Relaxed structures from a DFT study of these cases:
- bis(ethylbenzene)molybdenum adsorbed on a full inhibitor layer of trimethoxy(propyl)silane (bound by Si(nPr)(OMe)3 → SiC5H13O2* + CH3O*; 1.7 per nm²) on bare TiN(100)
- the reaction Mo(PhEt)2 → C16H19Mo* + H* (by C-H scission, on the surface's metal atoms; Mo(PhEt)2 = bis(ethylbenzene)molybdenum) at a full inhibitor layer of trimethoxy(propyl)silane (bound by Si(nPr)(OMe)3 → SiC5H13O2* + CH3O*; 1.7 per nm²) on bare TiN(100)
- the reaction Mo(PhEt)2 → Mo(PhEt)* + PhEt* (Mo(PhEt)2 = bis(ethylbenzene)molybdenum) at a full inhibitor layer of trimethoxy(propyl)silane (bound by Si(nPr)(OMe)3 → SiC5H13O2* + CH3O*; 1.7 per nm²) on bare TiN(100)
- the reaction [CH3O]* + Mo(PhEt)2 → [CH3O]Mo(PhEt)* + PhEt (Mo(PhEt)2 = bis(ethylbenzene)molybdenum) at a full inhibitor layer of trimethoxy(propyl)silane (bound by Si(nPr)(OMe)3 → SiC5H13O2* + CH3O*; 1.7 per nm²) on bare TiN(100)
- bis(ethylbenzene)molybdenum adsorbed on a full inhibitor layer of trimethoxy(propyl)silane (bound by Si(nPr)(OMe)3 → SiC5H13O2* + CH3O*; 1.7 per nm²), less one molecule per cell, on bare TiN(100)
- the reaction Mo(PhEt)2 → C16H19Mo* + H* (by C-H scission, on the surface's metal atoms; Mo(PhEt)2 = bis(ethylbenzene)molybdenum) at a full inhibitor layer of trimethoxy(propyl)silane (bound by Si(nPr)(OMe)3 → SiC5H13O2* + CH3O*; 1.7 per nm²), less one molecule per cell, on bare TiN(100)
- the reaction Mo(PhEt)2 → Mo(PhEt)* + PhEt* (Mo(PhEt)2 = bis(ethylbenzene)molybdenum) at a full inhibitor layer of trimethoxy(propyl)silane (bound by Si(nPr)(OMe)3 → SiC5H13O2* + CH3O*; 1.7 per nm²), less one molecule per cell, on bare TiN(100)
- the reaction [CH3O]* + Mo(PhEt)2 → [CH3O]Mo(PhEt)* + PhEt (Mo(PhEt)2 = bis(ethylbenzene)molybdenum) at a full inhibitor layer of trimethoxy(propyl)silane (bound by Si(nPr)(OMe)3 → SiC5H13O2* + CH3O*; 1.7 per nm²), less one molecule per cell, on bare TiN(100)

They can include metastable forms and reference structures, such as a clean host or a free molecule. Learned potentials proposed many of the starting structures, and made any amorphous part.

A slab (C34H68MoN80O9Si3Ti80), relaxed in r2SCAN+rVV10 with the first 80 atoms held:
275
Lattice="13.3585 0 0 0 13.3585 0 0 0 30" pbc="T T F"
N 0 0 6
N 6.679 0 6
Ti 4.676 0.668 6
Ti 11.355 0.668 6
N 2.672 1.336 6
N 9.351 1.336 6
Ti 0.668 2.004 6
Ti 7.347 2.004 6
N 5.343 2.672 6
N 12.023 2.672 6
Ti 3.34 3.34 6
Ti 10.019 3.34 6
N 1.336 4.008 6
N 8.015 4.008 6
Ti 6.011 4.676 6
Ti 12.691 4.676 6
N 4.008 5.343 6
N 10.687 5.343 6
Ti 2.004 6.011 6
Ti 8.683 6.011 6
N 0 6.679 6
N 6.679 6.679 6
Ti 4.676 7.347 6
Ti 11.355 7.347 6
N 2.672 8.015 6
N 9.351 8.015 6
Ti 0.668 8.683 6
Ti 7.347 8.683 6
N 5.343 9.351 6
N 12.023 9.351 6
Ti 3.34 10.019 6
Ti 10.019 10.019 6
N 1.336 10.687 6
N 8.015 10.687 6
Ti 6.011 11.355 6
Ti 12.691 11.355 6
N 4.008 12.023 6
N 10.687 12.023 6
Ti 2.004 12.691 6
Ti 8.683 12.691 6
Ti 0 0 8.112
Ti 6.679 0 8.112
N 4.676 0.668 8.112
N 11.355 0.668 8.112
Ti 2.672 1.336 8.112
Ti 9.351 1.336 8.112
N 0.668 2.004 8.112
N 7.347 2.004 8.112
Ti 5.343 2.672 8.112
Ti 12.023 2.672 8.112
N 3.34 3.34 8.112
N 10.019 3.34 8.112
Ti 1.336 4.008 8.112
Ti 8.015 4.008 8.112
N 6.011 4.676 8.112
N 12.691 4.676 8.112
Ti 4.008 5.343 8.112
Ti 10.687 5.343 8.112
N 2.004 6.011 8.112
N 8.683 6.011 8.112
Ti 0 6.679 8.112
Ti 6.679 6.679 8.112
N 4.676 7.347 8.112
N 11.355 7.347 8.112
Ti 2.672 8.015 8.112
Ti 9.351 8.015 8.112
N 0.668 8.683 8.112
N 7.347 8.683 8.112
Ti 5.343 9.351 8.112
Ti 12.023 9.351 8.112
N 3.34 10.019 8.112
N 10.019 10.019 8.112
Ti 1.336 10.687 8.112
Ti 8.015 10.687 8.112
N 6.011 11.355 8.112
N 12.691 11.355 8.112
Ti 4.008 12.023 8.112
Ti 10.687 12.023 8.112
N 2.004 12.691 8.112
N 8.683 12.691 8.112
Ti 3.345 10.001 10.142
N 6.682 0.003 10.236
Ti 11.349 0.646 10.202
Ti 4.659 0.693 10.23
N 9.347 1.336 10.239
Ti 0.697 1.993 10.195
Ti 7.339 1.996 10.171
N 12.036 2.666 10.237
Ti 3.347 3.329 10.218
Ti 10.016 3.336 10.228
N 1.337 4.01 10.229
N 8.001 3.998 10.242
Ti 5.975 4.668 10.215
Ti 12.691 4.696 10.221
N 10.69 5.35 10.234
Ti 2.024 6.026 10.239
Ti 8.69 6.001 10.222
N 0.006 6.675 10.235
N 6.672 6.676 10.233
Ti 4.654 7.35 10.223
Ti 11.364 7.353 10.187
N 9.352 8.018 10.242
Ti 7.329 8.692 10.226
N 12.024 9.347 10.238
N 5.334 9.354 10.241
Ti 10.044 10.035 10.206
N 1.341 10.689 10.247
N 8.021 10.687 10.226
Ti 12.67 11.344 10.229
Ti 6.005 11.365 10.232
N 4.003 12.018 10.236
Ti 2.017 12.712 10.208
Ti 8.704 12.689 10.21
N 0.002 13.356 10.234
N 2.67 1.34 10.265
N 5.347 2.672 10.251
N 4.004 5.343 10.261
N 2.67 8.025 10.254
Ti 0.662 8.667 10.25
N 10.689 12.024 10.258
Ti 9.451 1.319 12.222
Ti 12.042 2.684 12.213
Ti 1.354 4.003 12.216
Ti 8.042 4.089 12.224
Ti 10.658 5.25 12.217
Ti 6.662 6.656 12.213
Ti 9.243 8.024 12.22
Ti 1.28 10.713 12.22
Ti 8.045 10.701 12.212
Ti 4.008 12.108 12.211
Ti 13.347 13.355 12.223
N 4.671 0.667 12.349
N 0.652 2.005 12.322
Ti 5.216 2.718 12.291
N 3.329 3.34 12.323
N 6.025 4.671 12.328
Ti 0.084 6.632 12.273
N 4.68 7.365 12.326
Ti 2.63 7.915 12.305
Ti 5.483 9.35 12.29
Ti 12.046 9.47 12.281
N 10.01 10.003 12.317
N 8.685 12.702 12.324
Ti 6.67 13.231 12.265
N 11.366 0.686 12.361
N 10.027 3.33 12.406
N 12.688 4.658 12.373
N 1.998 5.994 12.402
N 8.676 6.006 12.407
N 0.66 8.691 12.364
N 7.357 8.681 12.41
N 6.013 11.353 12.373
N 12.709 11.368 12.398
N 1.998 12.689 12.356
Ti 2.628 1.307 12.522
Ti 4.011 5.373 12.481
Ti 10.677 12.022 12.488
N 7.417 2.025 12.73
N 11.289 7.315 12.686
N 3.306 10.098 12.789
Si 11.64 7.467 14.335
O 2.567 1.485 14.405
Si 7.061 1.782 14.363
O 4.132 5.398 14.395
Si 3.523 9.757 14.428
O 10.55 11.952 14.39
O 6.694 0.146 14.459
O 11.892 9.104 14.492
O 5.171 9.499 14.52
O 5.651 2.622 14.59
O 13.126 6.73 14.572
O 2.749 8.298 14.598
H 8.935 10.671 14.608
H 2.371 3.528 14.655
H 5.42 6.95 14.777
H 0.872 2.566 14.883
H 6.132 5.324 14.905
C 1.962 2.571 15.031
H 4.704 0.097 15.05
H 12.559 4.792 15.124
H 0.936 5.152 15.144
C 5.216 5.913 15.084
H 6.839 8.514 15.145
C 9.448 11.526 15.103
H 5.593 11.907 15.053
H 12.105 0.014 15.196
H 9.465 3.801 15.249
H 8.925 8.364 15.188
H 8.699 12.322 15.232
H 9.895 6.031 15.296
H 0.364 9.605 15.281
C 5.659 12.971 15.278
C 13.306 5.553 15.365
H 3.021 11.965 15.356
C 6.113 9.22 15.544
C 12.661 9.755 15.495
H 12.404 10.815 15.468
H 11.085 2.245 15.62
H 7.829 4.269 15.641
H 2.611 6.52 15.585
H 9.089 1.469 15.721
H 4.296 3.66 15.699
C 10.45 6.906 15.656
C 8.215 2.13 15.769
C 5.001 2.848 15.845
C 2.549 7.582 15.815
H 6.64 10.137 15.829
C 2.97 10.945 15.76
C 8.641 3.593 15.942
H 1.9 10.772 15.93
C 12.526 0.663 15.959
H 2.14 2.552 16.112
C 9.468 8.006 16.073
H 9.736 11.157 16.098
C 11.924 1.915 16.225
H 4.464 1.952 16.16
H 5.039 5.92 16.173
H 1.572 7.834 16.233
H 5.906 13.108 16.337
H 13.249 5.806 16.427
H 5.632 8.785 16.422
H 10.026 8.875 16.431
H 11.014 6.565 16.534
H 3.329 7.826 16.541
H 12.431 9.341 16.484
H 0.747 12.658 16.542
H 5.741 3.13 16.6
C 0.273 0.253 16.741
H 7.672 1.798 16.669
H 7.834 6.755 16.774
H 4.782 10.979 16.952
C 8.481 7.558 17.141
C 3.706 10.884 17.107
C 12.41 2.737 17.272
C 9.05 3.904 17.376
H 11.935 3.691 17.478
H 9.462 4.908 17.474
H 7.846 8.384 17.468
H 3.555 9.904 17.573
H 9.104 12.917 17.607
H 3.4 12.96 17.614
H 9.794 3.185 17.725
C 0.751 1.074 17.791
H 1.611 4.652 17.77
H 10.895 11.188 17.826
H 8.184 3.835 18.041
H 9.008 7.182 18.021
C 0.143 2.324 18.077
C 3.251 11.975 18.065
Mo 11.908 0.684 18.171
H 2.713 3.394 18.316
H 2.188 11.876 18.295
H 1.585 0.746 18.401
C 9.869 13.025 18.367
C 10.882 12.044 18.493
C 1.895 4.045 18.633
H 13.222 10.72 18.626
H 3.805 11.942 19.007
H 9.099 1.547 19.128
C 0.708 3.221 19.142
C 9.874 0.796 19.219
H 2.274 4.711 19.41
H 13.278 3.887 19.505
C 11.914 12.177 19.46
C 12.947 11.098 19.617
H 1.025 2.613 19.994
H 11.552 9.493 20.052
H 0.495 11.528 20.053
C 10.888 0.937 20.199
C 11.895 13.309 20.321
C 12.445 9.945 20.488
H 13.205 9.168 20.592
H 10.894 1.801 20.853
H 12.679 0.065 21.063
H 12.182 10.3 21.486

A slab (C34H68MoN80O9Si3Ti80), relaxed in r2SCAN+rVV10 with the first 80 atoms held:
275
Lattice="13.3585 0 0 0 13.3585 0 0 0 30" pbc="T T F"
N 0 0 6
N 6.679 0 6
Ti 4.676 0.668 6
Ti 11.355 0.668 6
N 2.672 1.336 6
N 9.351 1.336 6
Ti 0.668 2.004 6
Ti 7.347 2.004 6
N 5.343 2.672 6
N 12.023 2.672 6
Ti 3.34 3.34 6
Ti 10.019 3.34 6
N 1.336 4.008 6
N 8.015 4.008 6
Ti 6.011 4.676 6
Ti 12.691 4.676 6
N 4.008 5.343 6
N 10.687 5.343 6
Ti 2.004 6.011 6
Ti 8.683 6.011 6
N 0 6.679 6
N 6.679 6.679 6
Ti 4.676 7.347 6
Ti 11.355 7.347 6
N 2.672 8.015 6
N 9.351 8.015 6
Ti 0.668 8.683 6
Ti 7.347 8.683 6
N 5.343 9.351 6
N 12.023 9.351 6
Ti 3.34 10.019 6
Ti 10.019 10.019 6
N 1.336 10.687 6
N 8.015 10.687 6
Ti 6.011 11.355 6
Ti 12.691 11.355 6
N 4.008 12.023 6
N 10.687 12.023 6
Ti 2.004 12.691 6
Ti 8.683 12.691 6
Ti 0 0 8.112
Ti 6.679 0 8.112
N 4.676 0.668 8.112
N 11.355 0.668 8.112
Ti 2.672 1.336 8.112
Ti 9.351 1.336 8.112
N 0.668 2.004 8.112
N 7.347 2.004 8.112
Ti 5.343 2.672 8.112
Ti 12.023 2.672 8.112
N 3.34 3.34 8.112
N 10.019 3.34 8.112
Ti 1.336 4.008 8.112
Ti 8.015 4.008 8.112
N 6.011 4.676 8.112
N 12.691 4.676 8.112
Ti 4.008 5.343 8.112
Ti 10.687 5.343 8.112
N 2.004 6.011 8.112
N 8.683 6.011 8.112
Ti 0 6.679 8.112
Ti 6.679 6.679 8.112
N 4.676 7.347 8.112
N 11.355 7.347 8.112
Ti 2.672 8.015 8.112
Ti 9.351 8.015 8.112
N 0.668 8.683 8.112
N 7.347 8.683 8.112
Ti 5.343 9.351 8.112
Ti 12.023 9.351 8.112
N 3.34 10.019 8.112
N 10.019 10.019 8.112
Ti 1.336 10.687 8.112
Ti 8.015 10.687 8.112
N 6.011 11.355 8.112
N 12.691 11.355 8.112
Ti 4.008 12.023 8.112
Ti 10.687 12.023 8.112
N 2.004 12.691 8.112
N 8.683 12.691 8.112
N 6.684 0.004 10.237
Ti 11.349 0.647 10.202
Ti 4.661 0.694 10.229
N 9.348 1.337 10.238
Ti 0.698 1.994 10.196
Ti 7.34 1.996 10.179
N 12.037 2.666 10.237
Ti 3.348 3.327 10.221
Ti 10.018 3.337 10.226
N 1.337 4.008 10.231
N 8.002 3.999 10.24
Ti 5.976 4.668 10.215
Ti 12.69 4.694 10.22
N 10.69 5.349 10.233
Ti 2.022 6.022 10.239
Ti 8.689 6.004 10.223
N 0.004 6.673 10.233
N 6.673 6.676 10.231
Ti 4.657 7.348 10.219
Ti 11.362 7.353 10.191
N 2.667 8.018 10.243
N 9.353 8.02 10.24
Ti 0.657 8.664 10.243
Ti 7.332 8.69 10.228
N 12.021 9.347 10.235
N 5.338 9.352 10.244
Ti 3.343 10.001 10.186
Ti 10.042 10.035 10.207
N 1.336 10.69 10.235
N 8.021 10.687 10.228
Ti 12.667 11.345 10.225
Ti 6.008 11.367 10.234
N 4.005 12.021 10.231
Ti 2.017 12.715 10.203
Ti 8.705 12.689 10.21
N 0.002 13.356 10.232
N 2.671 1.341 10.264
N 5.348 2.673 10.25
N 4.004 5.34 10.263
N 10.688 12.025 10.258
Ti 9.455 1.318 12.22
Ti 12.045 2.684 12.213
Ti 1.355 4.002 12.217
Ti 8.043 4.094 12.22
Ti 10.658 5.25 12.215
Ti 6.664 6.659 12.215
Ti 9.241 8.025 12.221
Ti 1.266 10.716 12.2
Ti 8.045 10.702 12.213
Ti 4.013 12.115 12.202
Ti 13.346 13.356 12.22
N 0.654 2.003 12.33
Ti 5.217 2.717 12.292
N 3.327 3.338 12.337
N 6.027 4.672 12.324
Ti 0.082 6.627 12.27
N 4.678 7.365 12.318
Ti 2.623 7.909 12.286
N 0.653 8.69 12.35
Ti 5.481 9.345 12.289
Ti 12.042 9.47 12.277
N 10.009 10.006 12.325
N 2 12.682 12.348
N 8.688 12.701 12.328
Ti 6.673 13.231 12.268
N 4.675 0.669 12.351
N 11.369 0.687 12.359
N 10.028 3.331 12.404
N 12.687 4.657 12.372
N 1.997 5.989 12.406
N 8.678 6.009 12.407
N 7.358 8.682 12.415
N 6.012 11.352 12.383
N 12.706 11.37 12.392
Ti 2.629 1.306 12.525
Ti 4.013 5.373 12.48
Ti 10.68 12.024 12.491
N 7.42 2.031 12.709
N 11.291 7.318 12.676
N 3.312 10.065 12.67
Si 7.086 1.804 14.348
Si 11.631 7.47 14.327
Si 3.431 9.797 14.335
O 2.576 1.421 14.41
O 4.183 5.437 14.392
O 10.594 11.976 14.397
O 6.747 0.164 14.458
O 2.66 8.343 14.548
O 11.91 9.102 14.491
O 5.663 2.623 14.578
O 13.109 6.72 14.577
O 5.06 9.531 14.562
H 5.619 6.892 14.668
H 8.986 10.7 14.679
H 2.293 3.432 14.793
H 0.838 2.401 14.945
H 6.16 5.217 14.939
H 4.785 0.111 15.124
C 1.925 2.435 15.104
H 0.895 5.121 15.144
C 5.303 5.901 15.051
H 8.739 8.15 15.066
H 1.751 11.339 15.148
H 5.691 11.931 15.145
H 9.537 3.796 15.229
H 12.512 4.797 15.152
C 9.535 11.537 15.164
H 9.972 5.969 15.335
H 0.413 9.529 15.267
H 3.304 12.029 15.293
C 5.753 13.001 15.331
C 13.277 5.546 15.375
H 6.894 9.714 15.442
H 8.802 12.335 15.364
H 2.587 6.522 15.466
C 12.717 9.713 15.49
H 12.497 10.783 15.473
C 2.766 11.095 15.487
H 11.948 13.281 15.505
H 7.913 4.315 15.603
C 10.43 6.917 15.639
H 9.093 1.482 15.729
H 4.291 3.664 15.667
C 2.57 7.572 15.747
C 5.872 9.448 15.722
C 8.238 2.169 15.751
H 11.137 2.263 15.776
C 5.001 2.858 15.826
C 8.703 3.619 15.918
C 9.34 7.944 15.965
H 4.47 1.961 16.147
H 5.117 6.02 16.133
H 5.866 8.431 16.116
H 9.886 11.145 16.132
C 12.408 0.573 16.247
H 2.1 2.347 16.183
H 9.809 8.895 16.229
H 1.649 7.827 16.277
C 11.929 1.893 16.419
H 13.241 5.809 16.437
H 3.429 7.766 16.395
H 6.037 13.178 16.374
H 12.479 9.301 16.477
H 5.525 10.138 16.495
H 7.668 1.864 16.644
H 5.733 3.155 16.584
H 10.999 6.695 16.553
H 7.82 6.631 16.799
C 2.767 10.79 17.005
H 0.446 12.446 16.982
C 0.085 0.104 17.087
C 8.421 7.495 17.094
H 3.292 9.858 17.234
H 1.738 10.624 17.34
C 12.49 2.736 17.411
C 9.11 3.934 17.353
H 9.538 4.932 17.446
H 7.742 8.294 17.398
H 12.111 3.745 17.541
H 2.965 12.879 17.535
H 4.472 11.976 17.623
H 9.84 3.207 17.715
H 1.748 4.494 17.756
H 11.242 10.708 17.812
C 3.398 11.917 17.816
H 9.374 12.372 17.892
H 8.238 3.887 18.014
H 9.001 7.21 17.975
C 0.641 0.948 18.084
C 0.176 2.278 18.254
H 2.804 3.216 18.346
Mo 11.773 0.831 18.452
H 8.73 1.319 18.585
C 2.032 3.928 18.647
H 1.421 0.575 18.739
C 9.929 12.873 18.677
C 11.378 10.805 18.893
H 3.262 11.771 18.89
C 9.565 0.827 19.067
H 12.44 10.63 19.095
C 0.824 3.201 19.246
H 10.807 8.746 19.297
C 11.024 12.209 19.293
H 2.471 4.621 19.367
H 9.469 9.896 19.386
H 0.085 3.931 19.59
C 10.528 9.755 19.61
C 10.297 1.5 20.071
H 1.137 2.629 20.123
C 11.746 12.891 20.308
H 10.027 2.51 20.356
C 11.396 0.855 20.689
H 10.652 9.822 20.693
H 12.595 12.403 20.774
H 11.969 1.366 21.453

A slab (C18H48N80O9Si3Ti80), relaxed in r2SCAN+rVV10 with the first 80 atoms held:
238
Lattice="13.3585 0 0 0 13.3585 0 0 0 25" pbc="T T F"
N 0 0 6
N 6.679 0 6
Ti 4.676 0.668 6
Ti 11.355 0.668 6
N 2.672 1.336 6
N 9.351 1.336 6
Ti 0.668 2.004 6
Ti 7.347 2.004 6
N 5.343 2.672 6
N 12.023 2.672 6
Ti 3.34 3.34 6
Ti 10.019 3.34 6
N 1.336 4.008 6
N 8.015 4.008 6
Ti 6.011 4.676 6
Ti 12.691 4.676 6
N 4.008 5.343 6
N 10.687 5.343 6
Ti 2.004 6.011 6
Ti 8.683 6.011 6
N 0 6.679 6
N 6.679 6.679 6
Ti 4.676 7.347 6
Ti 11.355 7.347 6
N 2.672 8.015 6
N 9.351 8.015 6
Ti 0.668 8.683 6
Ti 7.347 8.683 6
N 5.343 9.351 6
N 12.023 9.351 6
Ti 3.34 10.019 6
Ti 10.019 10.019 6
N 1.336 10.687 6
N 8.015 10.687 6
Ti 6.011 11.355 6
Ti 12.691 11.355 6
N 4.008 12.023 6
N 10.687 12.023 6
Ti 2.004 12.691 6
Ti 8.683 12.691 6
Ti 0 0 8.112
Ti 6.679 0 8.112
N 4.676 0.668 8.112
N 11.355 0.668 8.112
Ti 2.672 1.336 8.112
Ti 9.351 1.336 8.112
N 0.668 2.004 8.112
N 7.347 2.004 8.112
Ti 5.343 2.672 8.112
Ti 12.023 2.672 8.112
N 3.34 3.34 8.112
N 10.019 3.34 8.112
Ti 1.336 4.008 8.112
Ti 8.015 4.008 8.112
N 6.011 4.676 8.112
N 12.691 4.676 8.112
Ti 4.008 5.343 8.112
Ti 10.687 5.343 8.112
N 2.004 6.011 8.112
N 8.683 6.011 8.112
Ti 0 6.679 8.112
Ti 6.679 6.679 8.112
N 4.676 7.347 8.112
N 11.355 7.347 8.112
Ti 2.672 8.015 8.112
Ti 9.351 8.015 8.112
N 0.668 8.683 8.112
N 7.347 8.683 8.112
Ti 5.343 9.351 8.112
Ti 12.023 9.351 8.112
N 3.34 10.019 8.112
N 10.019 10.019 8.112
Ti 1.336 10.687 8.112
Ti 8.015 10.687 8.112
N 6.011 11.355 8.112
N 12.691 11.355 8.112
Ti 4.008 12.023 8.112
Ti 10.687 12.023 8.112
N 2.004 12.691 8.112
N 8.683 12.691 8.112
Ti 3.345 10.004 10.135
N 6.682 0 10.238
Ti 11.348 0.641 10.199
Ti 4.656 0.692 10.231
N 9.349 1.334 10.231
Ti 0.7 1.992 10.2
Ti 7.338 1.996 10.202
N 5.344 2.673 10.246
N 12.038 2.663 10.235
Ti 3.347 3.329 10.219
Ti 10.018 3.335 10.224
N 1.338 4.01 10.232
N 8 4.001 10.234
Ti 5.971 4.67 10.211
Ti 12.691 4.696 10.217
N 10.69 5.349 10.23
Ti 2.027 6.029 10.239
Ti 8.69 6.004 10.219
N 0.009 6.675 10.227
N 6.671 6.678 10.228
Ti 4.654 7.355 10.223
Ti 11.366 7.351 10.194
N 9.352 8.02 10.24
Ti 0.66 8.668 10.249
Ti 7.327 8.692 10.227
N 12.023 9.346 10.242
N 5.332 9.355 10.245
Ti 10.045 10.037 10.209
N 1.34 10.689 10.248
N 8.02 10.687 10.23
Ti 12.669 11.343 10.228
Ti 6.003 11.364 10.236
N 4.002 12.017 10.236
Ti 2.017 12.711 10.207
Ti 8.708 12.686 10.208
N 0.002 13.355 10.232
N 2.67 1.34 10.265
N 4.003 5.345 10.265
N 2.67 8.028 10.257
N 10.69 12.023 10.261
Ti 9.455 1.317 12.212
Ti 12.044 2.682 12.207
Ti 1.357 4.001 12.214
Ti 8.039 4.096 12.209
Ti 10.657 5.244 12.21
Ti 6.66 6.662 12.21
Ti 9.241 8.023 12.219
Ti 1.282 10.707 12.222
Ti 8.044 10.7 12.211
Ti 4.007 12.106 12.214
Ti 13.345 13.352 12.219
N 0.654 2.009 12.346
Ti 5.21 2.715 12.284
N 3.322 3.342 12.347
N 6.025 4.673 12.317
Ti 0.093 6.634 12.263
N 4.677 7.371 12.322
Ti 2.631 7.93 12.309
Ti 5.481 9.345 12.303
Ti 12.04 9.46 12.284
N 10.009 10.005 12.331
N 1.992 12.687 12.337
N 8.691 12.698 12.328
Ti 6.675 13.235 12.262
N 4.674 0.665 12.352
N 11.368 0.683 12.355
N 10.023 3.326 12.4
N 12.687 4.658 12.365
N 2.004 6 12.406
N 8.675 6.007 12.399
N 0.656 8.691 12.364
N 7.357 8.682 12.41
N 6.014 11.352 12.385
N 12.708 11.362 12.39
Ti 2.628 1.309 12.523
Ti 4.013 5.382 12.484
Ti 10.676 12.021 12.527
N 7.39 2.028 12.65
N 11.294 7.299 12.665
N 3.294 10.115 12.832
Si 7.09 1.843 14.306
Si 11.652 7.395 14.317
O 2.57 1.245 14.42
O 4.207 5.449 14.395
O 10.598 11.981 14.414
O 6.804 0.201 14.49
O 5.639 2.603 14.547
O 13.169 6.711 14.534
O 11.84 9.034 14.52
O 5.167 9.417 14.522
Si 3.528 9.779 14.469
H 5.739 6.812 14.642
O 2.677 8.37 14.667
H 8.612 7.227 14.84
H 0.993 0.007 14.948
H 9.382 10.393 14.927
H 4.799 0.115 15.025
H 9.384 2.137 15.037
H 12.773 4.723 15.038
H 6.163 5.114 14.975
H 5.71 11.945 15.036
H 0.683 1.748 15.104
H 1.118 5.233 15.064
C 5.351 5.856 15.05
H 8.658 12.012 15.122
C 1.464 0.977 15.209
H 6.951 8.754 15.242
H 0.37 9.475 15.21
C 9.597 11.44 15.208
C 0.096 5.536 15.299
C 5.754 13.004 15.28
H 10.421 5.575 15.38
H 12.477 10.753 15.388
H 3.234 12.014 15.394
C 8.414 2.371 15.501
H 4.117 3.54 15.522
C 12.687 9.685 15.462
H 8.4 3.468 15.577
H 2.89 6.578 15.628
C 10.54 6.645 15.61
C 6.065 9.27 15.61
C 4.903 2.827 15.757
C 9.163 7.284 15.789
C 2.613 7.603 15.87
C 3.244 11.016 15.852
H 9.279 8.348 16.021
H 6.367 10.245 16.003
H 4.459 1.897 16.11
H 5.161 6.032 16.123
H 1.742 0.925 16.272
H 1.596 7.648 16.264
H 1.156 11.287 16.315
H 9.895 11.44 16.268
H 5.967 13.132 16.346
H 0.023 5.757 16.367
H 5.612 8.683 16.413
H 5.569 3.248 16.516
H 12.476 9.335 16.478
H 4.165 10.99 16.451
H 8.19 5.543 16.636
H 11.083 6.672 16.566
H 3.302 7.999 16.623
H 8.397 0.644 16.784
C 2.055 10.924 16.815
C 8.368 1.733 16.894
C 8.35 6.596 16.88
H 7.369 7.057 17.007
H 1.856 9.887 17.097
H 10.483 1.924 17.302
H 7.42 1.968 17.39
C 9.53 2.188 17.768
H 8.871 6.64 17.84
H 2.522 12.786 17.82
H 9.514 3.273 17.901
C 2.296 11.748 18.074
H 3.146 11.353 18.637
H 1.424 11.746 18.732
H 9.499 1.727 18.757
